Relaxed structures: F-43m BP(110) on Pm-3m CsCl(110)

3 cells of BP(110) on 2 of CsCl(110), with [1-1-2] along [1-10]; the film is strained by +4.4% and +4.4% in the plane and −1.1% along its normal. The learned potential PET-MAD placed the film on the substrate, for up to three pairs of terminations. DFT then relaxed up to 6 Å on each side of the interface, with the rest of the substrate held and the rest of the film rigid, and the same atoms of each slab alone.

The interface (42 B, 14 Cl, 14 Cs and 42 P atoms), relaxed in r2SCAN+rVV10:
112
Lattice="0 5.7877 0 -8.185 0 0 0 0 56" pbc="T T F"
Cs -8.181 -0.001 7.289
Cs -4.089 -0.001 7.289
Cl -6.138 2.89 7.309
Cl -2.046 2.89 7.309
Cl -6.141 0.001 10.155
Cl -2.049 0.001 10.155
Cs -8.177 2.9 10.177
Cs -4.085 2.9 10.177
Cs -4.092 0 13.088
Cs 0 0 13.088
Cl -6.139 2.894 13.088
Cl -2.046 2.894 13.088
Cl -6.139 0 15.982
Cl -2.046 0 15.982
Cs -4.092 2.894 15.982
Cs 0 2.894 15.982
Cs -4.092 0 18.875
Cs 0 0 18.875
Cl -6.139 2.894 18.875
Cl -2.046 2.894 18.875
Cl -2.058 0.002 21.836
Cs -8.183 2.885 21.801
Cs -4.084 2.899 21.835
Cl -6.117 5.782 21.783
Cl -6.132 2.864 24.611
Cs -8.159 5.753 24.601
Cs -4.07 0.036 24.8
Cl -2.014 2.932 24.89
P -1.458 0.737 27.991
P -4.191 2.658 27.976
P -6.908 4.612 28.008
B -7.742 0.54 28.434
B -2.283 2.475 28.381
B -5.01 4.378 28.423
P -6.883 1.748 29.603
B -4.876 1.688 29.608
B -7.616 3.613 29.608
P -1.438 3.662 29.599
B -2.148 5.538 29.608
P -4.157 5.597 29.598
B -7.618 0.711 31.199
P -1.466 0.722 31.194
B -2.162 2.633 31.2
P -4.196 2.652 31.198
P -6.928 4.585 31.196
B -4.891 4.563 31.2
P -6.923 1.696 32.784
B -4.885 1.683 32.791
B -7.613 3.613 32.787
P -1.467 3.62 32.784
B -2.155 5.54 32.784
P -4.195 5.554 32.783
B -7.615 0.712 34.373
P -1.467 0.725 34.373
B -2.158 2.641 34.373
P -4.195 2.654 34.373
P -6.923 4.583 34.373
B -4.887 4.57 34.373
P -6.923 1.69 35.956
B -4.887 1.676 35.956
B -7.615 3.606 35.956
P -1.467 3.619 35.956
P -4.195 5.548 35.956
B -2.158 5.535 35.956
B -7.615 0.712 37.539
P -1.467 0.725 37.539
B -2.158 2.641 37.539
P -4.195 2.654 37.539
P -6.923 4.583 37.539
B -4.887 4.57 37.539
P -6.923 1.69 39.123
B -4.887 1.676 39.122
B -7.615 3.606 39.122
P -1.467 3.619 39.123
P -4.195 5.548 39.123
B -2.158 5.535 39.122
B -7.615 0.712 40.706
P -1.467 0.725 40.706
B -2.158 2.641 40.706
P -4.195 2.654 40.706
P -6.923 4.583 40.706
B -4.887 4.57 40.706
P -6.923 1.69 42.289
B -4.887 1.676 42.289
B -7.615 3.606 42.289
P -1.467 3.619 42.289
P -4.195 5.548 42.289
B -2.158 5.535 42.289
B -7.615 0.712 43.872
P -1.467 0.725 43.872
B -2.158 2.641 43.872
P -4.195 2.654 43.872
P -6.923 4.583 43.872
B -4.887 4.57 43.872
P -6.927 1.686 45.453
B -4.891 1.671 45.456
B -7.62 3.6 45.456
P -1.47 3.615 45.453
P -4.199 5.544 45.453
B -2.163 5.529 45.456
P -1.431 0.777 47.047
P -4.159 2.706 47.047
P -6.888 4.635 47.047
B -7.609 0.719 47.051
B -2.152 2.648 47.051
B -4.881 4.577 47.051
B -5.012 1.509 48.241
B -7.74 3.439 48.241
B -2.284 5.368 48.241
P -6.914 1.711 48.671
P -1.457 3.64 48.671
P -4.186 5.569 48.671

The strained slab of F-43m BP(110) alone (42 B and 42 P atoms), relaxed in r2SCAN+rVV10:
84
Lattice="0 5.7877 0 -8.185 0 0 0 0 34.56" pbc="T T F"
P -1.454 0.737 6.946
P -4.183 2.667 6.946
P -6.912 4.594 6.945
B -7.741 0.526 7.376
B -2.285 2.456 7.375
B -5.014 4.387 7.374
P -6.885 1.735 8.552
B -4.881 1.675 8.56
B -7.61 3.604 8.56
P -1.429 3.665 8.552
B -2.153 5.534 8.56
P -4.157 5.593 8.552
B -7.617 0.699 10.147
P -1.466 0.718 10.145
P -4.194 2.646 10.145
B -2.16 2.63 10.147
P -6.923 4.575 10.144
B -4.889 4.558 10.146
P -6.923 1.684 11.732
B -4.882 1.674 11.735
B -7.61 3.604 11.735
P -1.465 3.614 11.732
P -4.194 5.542 11.731
B -2.154 5.533 11.735
B -7.614 0.703 13.323
P -1.465 0.716 13.323
P -4.194 2.646 13.323
B -2.157 2.632 13.323
P -6.922 4.575 13.323
B -4.886 4.562 13.323
P -6.922 1.681 14.907
B -4.886 1.668 14.906
B -7.614 3.597 14.906
P -1.465 3.61 14.907
P -4.194 5.539 14.907
B -2.157 5.526 14.906
B -7.614 0.703 16.49
P -1.465 0.716 16.49
P -4.194 2.646 16.49
B -2.157 2.632 16.49
P -6.922 4.575 16.49
B -4.886 4.562 16.49
P -6.922 1.681 18.073
B -4.886 1.668 18.073
B -7.614 3.597 18.073
P -1.465 3.61 18.073
P -4.194 5.539 18.073
B -2.157 5.526 18.073
B -7.614 0.703 19.656
P -1.465 0.716 19.656
P -4.194 2.646 19.656
B -2.157 2.632 19.656
P -6.922 4.575 19.656
B -4.886 4.562 19.656
P -6.922 1.681 21.239
B -4.886 1.668 21.239
B -7.614 3.597 21.239
P -1.465 3.61 21.239
P -4.194 5.539 21.239
B -2.157 5.526 21.239
B -7.614 0.703 22.822
P -1.465 0.716 22.822
P -4.194 2.646 22.822
B -2.157 2.632 22.822
P -6.922 4.575 22.822
B -4.886 4.562 22.822
P -6.926 1.677 24.403
B -4.89 1.662 24.407
B -7.618 3.591 24.407
P -1.469 3.606 24.403
P -4.197 5.536 24.403
B -2.162 5.521 24.407
B -7.608 0.71 26.001
P -1.43 0.768 25.998
B -2.151 2.639 26.001
P -4.158 2.698 25.998
P -6.886 4.627 25.998
B -4.879 4.568 26.001
B -5.011 1.501 27.191
B -7.739 3.43 27.191
B -2.282 5.359 27.191
P -6.913 1.702 27.621
P -1.456 3.631 27.621
P -4.184 5.561 27.621
